Relaxed structures from a DFT study of perovskite SrTiO3; (111) film clamped to the lattice of SrIrO3

They can include metastable forms, forms that only their symmetry keeps from distorting, and reference structures, such as a clean host or a free molecule. Many lattices were held, and may come from another functional. Learned potentials proposed many of the starting structures, and made any amorphous part.

A crystal, started in the perovskite structure (12 O, 4 Sr and 4 Ti atoms), loosely relaxed in PBEsol while clamped as a (111) film:
20
Lattice="3.8811 3.8897 -0.0327 3.9271 -3.9271 0 0.046 0.0374 -7.8215" pbc="T T T"
Sr 3.993 -3.836 -7.8
Sr 3.97 0.072 -7.817
O 4.022 -1.804 -6.007
O 6.1 0.004 -5.963
Ti 5.906 -1.883 -5.851
Ti 2.001 -1.874 -5.826
O 1.919 0.023 -5.842
O 3.999 1.827 -5.81
O 5.856 -1.903 -3.951
Sr 3.97 -3.855 -3.89
O 2.166 -1.99 -3.935
Sr 3.947 0.054 -3.905
O 3.975 2.086 -2.113
O 2.173 0.004 -2.036
O 3.999 -2.1 -1.883
Ti 1.979 -1.883 -1.924
Ti 5.882 -1.911 -1.932
O 5.8 -0.014 -1.947
O 1.929 -1.903 -0.024
O 2.12 1.899 -0.041

A crystal, started in the perovskite structure (SrTiO3), relaxed in PBEsol while clamped as a (111) film:
{"group": "Cc", "cell": {"a": 9.492, "b": 5.554, "c": 5.504, "beta": 124.63}, "sites": [["O", "4a", 0.0127, 0.4966, 0.0078], ["O", "4a", 0.2466, 0.2181, 0.988], ["O", "4a", 0.4805, 0.4972, 0.9696], ["Sr", "4a", 0.254, 0.2502, 0.5081], ["Ti", "4a", 0.0059, 0.249, 0.7632]]}

A crystal, started in the perovskite structure (SrTiO3), relaxed in r2SCAN+rVV10 while clamped as a (111) film:
{"group": "Cc", "cell": {"a": 9.509, "b": 5.563, "c": 5.511, "beta": 124.61}, "sites": [["O", "4a", 0.0087, 0.4937, 0.0072], ["O", "4a", 0.247, 0.2269, 0.9894], ["O", "4a", 0.4857, 0.4947, 0.9727], ["Sr", "4a", 0.2532, 0.2499, 0.5059], ["Ti", "4a", 0.0052, 0.2492, 0.7613]]}

A crystal, started in the perovskite structure (SrTiO3), relaxed in LDA while clamped as a (111) film:
{"group": "Cc", "cell": {"a": 9.381, "b": 5.507, "c": 5.441, "beta": 124.43}, "sites": [["O", "4a", 0.0143, 0.4856, 0.0233], ["O", "4a", 0.2489, 0.2191, 0.9928], ["O", "4a", 0.4833, 0.4859, 0.9639], ["Sr", "4a", 0.251, 0.25, 0.5016], ["Ti", "4a", 0.0023, 0.2493, 0.755]]}
